Relaxed structures from a DFT study of these cases:
- an O vacancy near the interface of amorphous Al2O3 on amorphous In3GaZn2O8
- an O vacancy with 2 N in place of 2 O beside it near the interface of amorphous Al2O3 on amorphous In3GaZn2O8

They can include metastable forms and reference structures, such as a clean host or a free molecule. Learned potentials proposed many of the starting structures, and made any amorphous part.

A periodic cell (Al52Ga10In30N2O155Zn20, charge +3, net moment 1 μB), relaxed in r2SCAN:
269
Lattice="11 0 0 0 11 0 0 0 26.1985" pbc="T T T"
In 8.205 3.519 0.217
O 0.362 10.114 0.205
O 7.534 9.425 0.269
In 2.566 3.787 0.609
O 5.576 7.118 0.605
Zn 6.823 0.137 0.826
Zn 3.513 0.391 0.769
O 5.966 3.159 1.127
O 9.304 5.024 1.136
Ga 5.735 5.248 1.05
In 3.516 7.483 1.106
In 9.409 9.167 1.122
O 1.365 7.77 1.197
O 3.865 5.228 1.426
In 0.169 6.056 1.484
Zn 0.135 2.499 1.574
O 3.279 9.721 1.735
O 9.229 2.576 1.776
O 3.295 2.093 1.902
Zn 1.34 9.748 1.949
O 1.057 4.056 2.312
O 9.452 7.486 2.421
O 5.844 0.137 2.486
O 8.877 10.692 2.517
O 0.854 0.877 2.568
In 5.326 2.16 2.817
O 6.542 5.626 2.761
Zn 8.46 5.751 2.762
O 4.017 7.3 3.168
Zn 4.135 5.219 3.412
Ga 10.345 0.166 3.538
Ga 2.351 1.608 3.46
In 4.334 9.543 3.541
Zn 8.878 2.833 3.645
O 0.217 9.494 3.609
O 0.6 6.577 3.664
O 7.176 2.035 3.941
O 9.465 4.596 4.081
Ga 10.194 7.774 4.143
O 4.717 3.568 4.238
O 6.186 8.993 4.234
In 7.287 10.772 4.166
O 3.602 0.475 4.261
Zn 2.376 7.184 4.277
In 0.67 4.504 4.373
O 10.043 1.577 4.635
In 6.401 6.947 4.558
O 2.681 5.358 4.843
O 1.788 2.644 4.873
O 8.535 7.202 5.038
O 3.012 8.792 5.179
Zn 1.22 9.508 5.32
O 8.871 10.235 5.562
In 6.362 2.936 5.661
O 6.855 5.053 5.695
O 10.855 8.179 5.91
Zn 4.336 0.581 6.042
O 6.41 0.593 6.022
In 3.216 3.912 6.133
In 8.963 5.11 6.104
O 5.23 7.053 6.326
O 0.115 4.889 6.391
In 9.13 1.102 6.504
Zn 1.235 1.597 6.454
O 4.567 2.431 6.655
O 8.2 3.047 6.802
O 1.382 10.69 6.779
In 8.867 8.507 6.859
Zn 0.426 6.657 7.063
In 3.931 8.39 7.106
Zn 5.882 5.554 7.322
O 10.711 1.751 7.575
O 4.324 10.422 7.635
O 2.139 2.906 7.669
O 9.389 6.556 7.673
O 1.842 7.885 7.821
O 4.213 4.786 8.099
O 7.209 8.896 8.086
In 6.432 10.9 8.053
Ga 0.959 9.594 8.154
O 8.351 0.688 8.464
In 3.98 2.659 8.722
O 10.203 9.327 8.764
In 7.81 2.881 8.916
In 0.377 3.074 8.941
O 6.895 4.909 8.931
O 5.943 1.865 8.97
Zn 8.683 5.72 9.252
O 4.388 8.196 9.309
O 9.559 3.991 9.712
Zn 2.408 7.663 9.727
O 1.806 9.81 9.799
In 3.927 10.266 9.867
In 4.95 5.244 10.035
In 6.604 8.354 10.018
O 3.215 1.229 10.073
O 6.026 10.405 10.243
In 9.262 0.213 10.258
O 1.846 3.684 10.3
Ga 10.189 8.216 10.277
O 0.59 7.07 10.423
O 8.562 7.33 10.417
O 10.805 1.554 10.481
Zn 1.415 0.531 10.667
O 4.608 3.364 10.82
O 7.99 1.856 10.948
Zn 5.994 1.72 10.96
O 3.238 6.331 10.967
O 6.082 6.564 11.159
In 1.379 5.386 11.345
Ga 2.999 2.715 11.555
O 9.962 9.59 11.578
In 9.481 3.07 11.846
O 3.598 9.539 12.036
Zn 7.955 6.423 12.079
In 4.501 7.578 12.161
O 1.991 1.352 12.353
O 10.969 4.384 12.546
O 8.049 4.566 12.533
O 6.213 8.751 12.525
O 5.118 1.335 12.654
Zn 5.347 10.458 12.789
O 2.641 4.144 12.885
O 9.925 1.421 13.278
Ga 9.927 8.901 13.335
O 8.6 7.614 13.48
Ga 0.722 1.193 13.64
In 2.33 9.19 13.627
Al 1.12 4.036 13.816
O 0.54 8.018 13.77
O 3.498 7.254 13.943
O 5.437 4.051 13.953
Al 7.201 4.342 14.033
Zn 3.827 5.152 14.063
Ga 5.68 2.173 14.163
N 7.558 2.549 14.542
In 7.045 8.604 14.467
O 1.161 10.673 14.525
O 6.217 10.481 14.641
O 0.969 2.62 14.751
O 9.335 9.887 14.831
O 1.262 5.35 14.897
In 9.016 1.115 15.217
Al 0.665 6.956 15.219
N 7.305 5.663 15.346
O 3.097 9.341 15.596
O 5.143 1.637 15.89
Al 3.637 7.624 15.92
O 5.622 7.665 15.879
O 3.977 5.764 15.962
O 10.128 7.238 16.025
Al 1.81 10.423 16.249
Al 6.025 0.105 16.258
Al 9.742 9 16.343
O 2.849 3.485 16.384
Al 5.692 5.801 16.427
O 1.924 7.093 16.423
Al 8.559 6.498 16.472
Al 1.168 2.576 16.563
Al 2.212 5.18 16.578
O 10.294 2.019 16.662
O 8.066 8.309 16.679
O 7.731 0.297 16.782
O 1.986 1.042 16.86
O 0.261 9.692 16.95
Al 4.382 2.873 16.983
O 5.658 4.147 17.245
O 0.48 4.211 17.169
O 8.776 5.012 17.392
O 5.421 9.857 17.356
Al 9.752 3.498 17.496
Al 6.413 8.294 17.486
O 7.974 2.749 17.855
O 6.683 6.419 17.893
O 3.965 7.736 17.888
Al 7.21 4.293 18.12
O 2.555 10.163 18.176
Al 7.856 1.098 18.367
O 4.14 1.945 18.445
O 2.466 5.283 18.366
Al 4.077 9.398 18.408
Al 2.462 1.049 18.714
Al 0.803 9.557 18.686
O 1.342 2.496 18.798
Al 2.692 6.927 18.867
Al 1.081 4.331 19.052
O 6.407 0.519 19.209
O 1.302 7.943 19.178
O 6.759 8.533 19.23
O 10.059 3.407 19.29
O 10.114 9.027 19.271
O 9.288 0.777 19.362
O 10.967 5.67 19.491
O 0.771 0.151 19.566
Al 10.821 1.788 19.578
Al 7.168 6.797 19.674
O 7.445 4.699 19.846
Al 10.645 7.376 19.923
Al 4.997 1.48 19.961
O 8.875 6.766 19.999
Al 9.376 4.983 20.056
O 4.491 9.339 20.173
Al 6.334 9.95 20.348
Al 9.435 10.268 20.291
O 3.301 0.803 20.402
O 3.408 6.745 20.486
O 1.821 4.252 20.848
O 5.887 6.362 20.83
O 5.848 2.8 20.924
O 7.933 10.15 21.114
O 0.392 1.859 21.298
Al 6.051 4.614 21.284
Al 4.772 7.722 21.282
O 5.509 0.327 21.443
Al 0.912 0.149 21.473
Al 3.728 10.417 21.532
Al 2.91 5.459 21.571
O 0.097 7.384 21.643
O 2.017 9.777 21.567
O 9.713 4.662 21.765
O 10.378 10.355 21.752
O 6.137 8.716 21.96
Al 1.359 3.06 22.069
O 4.323 4.54 22.165
Al 6.388 1.682 22.257
Al 1.66 8.113 22.397
Al 0.127 5.733 22.572
O 3.599 8.26 22.57
O 8.083 2.102 22.716
Al 7.535 9.44 22.679
O 7.105 4.745 22.793
O 1.908 6.282 22.757
Al 8.657 3.834 22.909
O 2.752 2.364 22.963
O 0.672 4.033 23.306
O 3.897 10.856 23.349
O 0.957 0.378 23.465
Al 4.099 3.383 23.496
O 8.983 8.826 23.489
Al 10.449 9.953 23.453
O 5.537 2.334 23.688
O 6.992 10.913 23.657
Al 2.587 0.859 23.897
O 0.72 8.75 23.887
O 10.175 5.946 24.041
O 4.992 6.386 24.032
Al 8.29 1.122 24.235
Al 6.537 5.715 24.195
Al 4.101 7.834 24.197
Al 5.329 10.7 24.375
Al 9.31 7.358 24.493
O 9.758 0.237 24.583
O 9.236 3.561 24.56
O 7.582 7.038 24.822
O 5.355 9.005 24.818
Al 10.948 4.104 24.899
O 3.98 3.378 25.278
Al 0.433 0.694 25.355
O 2.798 8.017 25.355
O 2.259 0.8 25.585
Al 5.606 2.517 25.599
O 6.552 4.599 25.568
O 7.421 1.7 25.671
Al 1.006 8.414 25.655
O 5.126 0.7 25.839
O 0.243 2.43 25.818
Al 6.555 8.142 25.806
O 10.233 7.811 25.92
O 1.028 5.006 26.003

A periodic cell (Al52Ga10In30N2O155Zn20, charge +3, net moment 1 μB), relaxed in r2SCAN:
269
Lattice="11 0 0 0 11 0 0 0 26.1985" pbc="T T T"
O 0.342 10.082 0.218
In 8.297 3.482 0.342
O 7.522 9.445 0.275
In 2.55 3.78 0.64
O 5.559 7.107 0.65
Zn 6.888 0.205 0.837
Zn 3.556 0.372 0.776
O 9.227 5.173 1.022
Ga 5.74 5.22 1.079
In 3.483 7.443 1.127
In 9.385 9.127 1.129
O 5.949 3.175 1.181
O 1.335 7.74 1.196
In 0.086 6.045 1.424
O 3.857 5.22 1.454
Zn 0.054 2.482 1.603
O 9.191 2.25 1.735
O 3.275 9.695 1.732
O 3.302 2.072 1.906
Zn 1.34 9.718 1.961
O 1.032 4.035 2.274
O 5.851 0.109 2.479
O 9.42 7.497 2.453
O 0.869 0.835 2.555
O 8.846 10.552 2.589
Zn 8.452 5.719 2.713
In 5.322 2.13 2.839
O 6.518 5.623 2.808
O 3.977 7.305 3.194
Ga 2.353 1.567 3.441
Zn 4.154 5.228 3.436
Ga 10.34 0.145 3.481
Zn 8.893 2.762 3.546
In 4.315 9.518 3.542
O 0.235 9.479 3.625
O 0.588 6.572 3.653
O 7.174 2.002 3.958
O 9.463 4.535 4.046
Ga 10.188 7.771 4.143
In 7.286 10.719 4.152
O 3.626 0.467 4.266
O 4.719 3.56 4.264
In 0.668 4.51 4.322
Zn 2.343 7.185 4.302
O 6.137 8.98 4.316
O 10.045 1.501 4.645
In 6.426 6.93 4.578
O 1.796 2.634 4.838
O 2.679 5.348 4.843
O 8.539 7.156 5.066
O 2.974 8.815 5.215
Zn 1.186 9.528 5.353
O 8.83 10.142 5.59
In 6.379 2.924 5.657
O 6.873 5.017 5.732
O 10.856 8.157 5.915
Zn 4.395 0.553 6.032
O 6.482 0.595 6.06
In 3.225 3.874 6.102
In 8.996 5.074 6.07
O 5.201 6.985 6.32
Zn 1.142 1.651 6.38
O 0.152 4.885 6.353
In 9.063 1.013 6.461
O 4.576 2.4 6.652
O 8.236 3.022 6.803
O 1.09 10.768 6.799
In 8.873 8.447 6.897
Zn 0.446 6.641 7.047
In 3.962 8.376 7.109
O 10.584 2.127 7.35
Zn 5.88 5.518 7.337
O 4.338 10.408 7.622
O 2.116 2.819 7.653
O 9.414 6.492 7.669
O 1.856 7.888 7.798
O 4.206 4.722 8.099
O 7.2 8.844 8.105
In 6.472 10.861 8.074
Ga 0.941 9.562 8.163
O 8.421 0.667 8.463
In 4.008 2.606 8.707
O 10.198 9.264 8.754
In 7.842 2.854 8.917
O 6.903 4.864 8.919
O 5.98 1.837 8.963
In 0.398 3.096 8.98
Zn 8.682 5.699 9.251
O 4.405 8.191 9.309
O 9.57 3.976 9.746
Zn 2.423 7.659 9.71
O 1.843 9.777 9.774
In 3.97 10.241 9.894
In 4.964 5.192 10.042
O 3.251 1.202 10.059
In 6.633 8.331 10.066
O 6.078 10.402 10.231
In 9.27 0.207 10.307
O 10.884 1.469 10.283
O 1.887 3.715 10.277
Ga 10.202 8.207 10.299
O 0.609 7.065 10.409
O 8.585 7.308 10.404
Zn 1.468 0.488 10.652
O 4.63 3.315 10.826
O 8.023 1.849 10.941
O 3.251 6.311 10.933
Zn 6.014 1.646 10.954
O 6.096 6.51 11.136
In 1.391 5.402 11.353
Ga 3 2.739 11.544
O 10.028 9.624 11.559
In 9.421 3.122 11.898
O 3.649 9.546 12.036
Zn 8.012 6.426 12.089
In 4.501 7.552 12.122
O 1.993 1.377 12.313
O 10.979 4.387 12.532
O 6.248 8.671 12.461
O 8.024 4.578 12.551
O 5.247 1.264 12.682
O 2.647 4.162 12.875
Zn 5.467 10.391 12.884
O 9.943 1.429 13.204
Ga 9.973 8.98 13.349
O 8.701 7.686 13.375
Ga 0.732 1.21 13.609
In 2.387 9.198 13.632
Al 1.127 4.056 13.81
O 0.591 8.056 13.763
O 3.536 7.268 13.934
O 5.433 4.061 13.965
Ga 5.754 2.214 14.143
Al 7.191 4.469 14.094
Zn 3.836 5.176 14.073
In 6.955 8.203 14.447
N 7.615 2.635 14.548
O 1.206 10.705 14.491
O 0.96 2.633 14.729
O 6.287 10.225 14.678
O 9.447 9.97 14.846
O 1.273 5.372 14.886
In 9.027 1.127 15.187
N 7.227 5.936 15.178
Al 0.676 6.983 15.206
O 3.073 9.348 15.627
O 5.178 1.587 15.83
O 3.958 5.782 15.973
O 10.122 7.263 15.969
Al 3.623 7.648 15.995
O 5.508 7.729 16.015
Al 6.055 0.033 16.203
Al 1.785 10.444 16.224
Al 9.726 9.018 16.329
O 2.859 3.485 16.365
Al 5.71 5.854 16.36
Al 8.543 6.488 16.359
Al 1.166 2.587 16.539
O 1.902 7.094 16.453
O 10.295 2.042 16.645
Al 2.225 5.185 16.576
O 8.075 8.315 16.706
O 7.736 0.337 16.762
O 1.992 1.057 16.839
Al 4.428 2.873 16.902
O 0.262 9.704 16.956
O 5.692 4.157 17.144
O 0.491 4.221 17.163
O 8.805 5.065 17.382
O 5.432 9.904 17.42
Al 9.74 3.525 17.472
Al 6.428 8.325 17.505
O 7.981 2.808 17.863
O 6.66 6.401 17.915
O 3.897 7.785 17.935
Al 7.209 4.375 18.072
O 2.547 10.214 18.219
Al 7.858 1.145 18.339
O 4.18 1.981 18.393
O 2.447 5.288 18.38
Al 4.069 9.436 18.429
Al 2.512 1.095 18.669
Al 0.795 9.593 18.684
O 1.345 2.484 18.791
Al 2.648 6.945 18.853
Al 1.059 4.316 19.032
O 6.439 0.565 19.225
O 1.264 7.966 19.195
O 10.094 3.431 19.27
O 6.753 8.537 19.259
O 10.086 9.045 19.261
O 9.278 0.809 19.36
O 10.979 5.681 19.546
O 0.726 0.141 19.615
Al 10.825 1.792 19.576
Al 7.16 6.795 19.676
O 7.445 4.737 19.834
Al 10.609 7.392 19.836
Al 5.034 1.546 19.922
Al 9.356 4.973 20.042
O 8.88 6.779 20.041
O 4.49 9.386 20.202
Al 6.343 9.987 20.344
Al 9.436 10.299 20.287
O 3.328 0.888 20.367
O 3.398 6.774 20.464
O 1.814 4.216 20.83
O 5.837 2.86 20.928
O 5.882 6.393 20.861
O 7.938 10.161 21.125
O 0.37 1.865 21.314
Al 6.05 4.653 21.308
Al 4.757 7.757 21.288
O 5.519 0.386 21.435
Al 0.895 0.156 21.496
Al 2.891 5.452 21.476
Al 3.777 10.55 21.5
O 0.088 7.42 21.636
O 2.081 9.836 21.593
O 9.693 4.605 21.744
O 10.39 10.299 21.76
O 6.098 8.762 21.998
Al 1.363 3.05 22.074
O 4.269 4.58 22.183
Al 6.375 1.738 22.266
Al 1.721 8.233 22.446
Al -0.001 5.644 22.581
O 1.723 6.332 22.551
O 3.568 8.147 22.626
O 8.07 2.13 22.721
Al 7.514 9.474 22.696
O 7.099 4.772 22.822
O 2.743 2.365 22.991
Al 8.646 3.854 22.962
O 0.681 4.056 23.314
O 3.925 10.863 23.334
O 0.955 0.384 23.463
Al 4.078 3.413 23.526
O 8.96 8.834 23.497
Al 10.417 9.961 23.478
O 5.529 2.391 23.688
O 6.995 10.938 23.68
Al 2.597 0.837 23.905
O 9.993 5.96 23.941
O 0.72 8.769 23.885
O 4.955 6.328 24.128
Al 8.301 1.176 24.256
Al 6.522 5.694 24.259
Al 4.115 7.808 24.254
Al 5.339 10.714 24.404
Al 9.229 7.365 24.516
O 9.759 0.252 24.595
O 9.285 3.466 24.579
Al -0.001 3.945 24.939
O 7.518 7.06 24.858
O 5.325 9.013 24.86
O 3.965 3.392 25.304
Al 0.457 0.642 25.384
O 2.765 7.968 25.356
O 2.281 0.682 25.583
Al 5.642 2.584 25.616
O 6.57 4.532 25.589
O 7.409 1.738 25.678
Al 0.987 8.402 25.668
O 5.137 0.738 25.842
O 0.351 2.38 25.833
O 10.224 7.802 25.892
Al 6.522 8.159 25.863
O 1.012 4.986 25.962

A periodic cell (Al52Ga10In30N2O155Zn20, charge +4), relaxed in r2SCAN:
269
Lattice="11 0 0 0 11 0 0 0 26.1985" pbc="T T T"
O 0.368 10.117 0.2
In 8.293 3.48 0.304
O 7.531 9.43 0.278
In 2.559 3.773 0.612
O 5.585 7.091 0.619
Zn 6.852 0.172 0.825
Zn 3.533 0.395 0.761
O 9.265 5.143 1.025
Ga 5.742 5.209 1.056
In 3.514 7.458 1.101
In 9.403 9.165 1.123
O 5.966 3.164 1.174
O 1.367 7.768 1.197
O 3.863 5.218 1.435
In 0.111 6.08 1.429
Zn 0.065 2.497 1.568
O 3.285 9.722 1.724
O 9.195 2.296 1.755
O 3.306 2.09 1.911
Zn 1.346 9.745 1.944
O 1.029 4.032 2.287
O 9.422 7.511 2.438
O 5.864 0.115 2.499
O 0.86 0.863 2.559
O 8.864 10.599 2.593
Zn 8.452 5.741 2.682
In 5.324 2.136 2.837
O 6.525 5.622 2.791
O 4.015 7.307 3.17
Ga 2.347 1.586 3.443
Zn 4.157 5.222 3.407
Ga 10.35 0.173 3.515
In 4.341 9.546 3.522
Zn 8.891 2.791 3.56
O 0.584 6.577 3.644
O 0.23 9.493 3.61
O 7.186 2.029 3.958
O 9.442 4.563 4.042
Ga 10.184 7.779 4.132
Zn 2.358 7.181 4.245
In 7.298 10.745 4.173
O 3.622 0.481 4.257
O 4.729 3.569 4.264
In 0.655 4.508 4.327
O 6.153 8.994 4.319
In 6.416 6.94 4.553
O 10.057 1.557 4.662
O 2.67 5.349 4.806
O 1.79 2.628 4.863
O 8.532 7.187 5.058
O 3.001 8.789 5.17
Zn 1.215 9.504 5.307
O 8.853 10.218 5.606
In 6.383 2.926 5.675
O 6.854 5.046 5.734
O 10.854 8.177 5.901
Zn 4.353 0.574 6.035
O 6.435 0.615 6.041
In 3.233 3.892 6.07
In 8.971 5.106 6.069
O 5.184 6.998 6.305
Zn 1.199 1.627 6.432
O 0.114 4.888 6.351
In 9.119 1.085 6.509
O 4.566 2.425 6.668
O 1.346 10.712 6.747
O 8.228 3.04 6.818
In 8.872 8.49 6.872
Zn 0.432 6.652 7.041
In 3.929 8.387 7.094
Zn 5.857 5.544 7.328
O 10.735 1.704 7.604
O 2.104 2.931 7.638
O 4.326 10.419 7.622
O 9.4 6.533 7.665
O 1.839 7.894 7.804
O 4.195 4.787 8.101
O 7.183 8.884 8.056
Ga 0.948 9.596 8.136
In 6.437 10.9 8.062
O 8.365 0.7 8.487
In 3.965 2.657 8.714
O 10.198 9.311 8.734
In 7.798 2.884 8.923
O 6.867 4.916 8.915
O 5.935 1.866 8.981
In 0.358 3.08 8.972
Zn 8.675 5.722 9.242
O 4.372 8.196 9.285
O 9.539 3.994 9.704
Zn 2.398 7.67 9.716
O 1.799 9.82 9.778
In 3.922 10.269 9.866
In 6.587 8.348 9.986
O 3.195 1.235 10.054
In 4.921 5.249 10.053
O 6.027 10.394 10.228
In 9.236 0.235 10.316
O 1.844 3.713 10.284
Ga 10.184 8.228 10.263
O 0.584 7.08 10.415
O 8.553 7.345 10.386
O 10.795 1.567 10.487
Zn 1.4 0.526 10.661
O 4.586 3.361 10.814
Zn 5.976 1.751 10.979
O 7.973 1.88 10.962
O 3.23 6.347 10.972
O 6.071 6.58 11.137
In 1.367 5.408 11.357
Ga 2.969 2.734 11.55
O 9.964 9.601 11.57
In 9.444 3.096 11.881
O 3.613 9.556 12.031
Zn 7.944 6.485 12.066
In 4.506 7.59 12.169
O 1.979 1.359 12.341
O 10.958 4.388 12.546
O 8.029 4.624 12.481
O 6.22 8.746 12.541
O 5.175 1.341 12.689
Zn 5.372 10.463 12.814
O 2.622 4.155 12.876
O 9.91 1.411 13.265
Ga 9.944 8.924 13.341
O 8.623 7.633 13.47
Ga 0.715 1.195 13.64
In 2.342 9.198 13.624
Al 1.108 4.041 13.819
O 0.553 8.027 13.764
O 5.431 4.07 13.891
O 3.495 7.259 13.943
Al 7.198 4.393 13.987
Zn 3.823 5.157 14.055
Ga 5.724 2.213 14.194
N 7.605 2.646 14.522
In 7.061 8.589 14.481
O 1.165 10.677 14.518
O 0.954 2.622 14.748
O 6.249 10.479 14.651
O 9.343 9.901 14.838
O 1.262 5.354 14.898
In 9 1.148 15.221
Al 0.673 6.964 15.215
N 7.295 5.633 15.345
O 3.101 9.342 15.595
O 5.15 1.641 15.894
Al 3.639 7.623 15.921
O 5.628 7.657 15.882
O 3.977 5.76 15.954
O 10.13 7.236 16.01
Al 1.81 10.422 16.246
Al 6.034 0.108 16.264
Al 9.743 8.998 16.341
O 2.843 3.481 16.382
Al 5.696 5.778 16.421
Al 8.563 6.477 16.442
O 1.927 7.092 16.427
Al 1.163 2.575 16.564
Al 2.216 5.179 16.576
O 10.29 2.03 16.664
O 8.067 8.294 16.675
O 7.738 0.317 16.784
O 1.979 1.04 16.859
O 0.266 9.685 16.948
Al 4.377 2.871 16.987
O 0.48 4.216 17.179
O 5.639 4.143 17.269
O 8.798 5.037 17.432
O 5.434 9.851 17.356
Al 9.752 3.507 17.504
Al 6.418 8.28 17.493
O 7.976 2.771 17.859
O 6.67 6.405 17.905
O 3.968 7.742 17.883
Al 7.204 4.319 18.121
O 2.559 10.164 18.18
Al 7.86 1.113 18.372
O 4.137 1.934 18.441
O 2.467 5.283 18.366
Al 4.085 9.403 18.409
Al 2.463 1.046 18.715
Al 0.805 9.562 18.684
O 1.341 2.49 18.796
Al 2.692 6.932 18.853
Al 1.092 4.32 19.051
O 6.411 0.526 19.209
O 1.296 7.941 19.178
O 6.763 8.529 19.236
O 10.063 3.409 19.299
O 10.113 9.032 19.27
O 9.289 0.785 19.369
O 10.986 5.663 19.534
O 0.773 0.147 19.576
Al 10.825 1.787 19.588
Al 7.169 6.793 19.681
O 7.448 4.707 19.856
Al 10.639 7.383 19.905
Al 5 1.492 19.959
O 8.886 6.764 19.998
Al 9.369 4.973 20.065
O 4.495 9.348 20.177
Al 9.439 10.273 20.297
O 3.3 0.822 20.408
Al 6.341 9.954 20.352
O 3.414 6.75 20.47
O 1.834 4.234 20.839
O 5.892 6.369 20.845
O 5.842 2.813 20.925
O 7.939 10.146 21.122
O 0.397 1.854 21.307
Al 6.055 4.621 21.299
Al 4.773 7.731 21.28
O 5.512 0.338 21.441
Al 0.922 0.143 21.486
Al 2.918 5.453 21.54
Al 3.749 10.452 21.529
O 0.095 7.387 21.641
O 2.045 9.78 21.577
O 9.702 4.662 21.777
O 10.392 10.333 21.757
O 6.129 8.728 21.97
Al 1.371 3.051 22.075
O 4.319 4.556 22.178
Al 6.384 1.694 22.262
Al 1.683 8.136 22.41
Al 0.102 5.708 22.571
O 3.599 8.208 22.589
O 8.082 2.101 22.709
O 1.873 6.282 22.698
Al 7.534 9.443 22.692
O 7.106 4.746 22.806
Al 8.65 3.824 22.925
O 2.763 2.366 22.973
O 0.68 4.038 23.302
O 3.913 10.849 23.356
O 0.971 0.377 23.468
Al 4.102 3.393 23.514
O 8.982 8.811 23.499
Al 10.442 9.946 23.463
O 5.541 2.351 23.689
O 6.999 10.916 23.668
Al 2.603 0.857 23.903
O 0.727 8.749 23.884
O 10.179 5.938 24.052
O 4.993 6.354 24.09
Al 8.296 1.141 24.241
Al 6.546 5.681 24.234
Al 4.122 7.822 24.217
Al 5.343 10.703 24.397
Al 9.3 7.343 24.517
O 9.764 0.243 24.581
O 9.247 3.533 24.565
O 7.579 7.02 24.844
O 5.363 8.999 24.834
Al 10.943 4.117 24.895
O 3.99 3.389 25.294
Al 0.439 0.696 25.354
O 2.8 8.005 25.353
O 2.265 0.808 25.59
Al 5.652 2.567 25.607
O 6.565 4.524 25.575
O 7.422 1.718 25.672
Al 1.014 8.422 25.657
O 5.142 0.719 25.848
O 0.27 2.441 25.818
Al 6.56 8.133 25.828
O 10.245 7.818 25.921
O 1.043 5.011 25.99
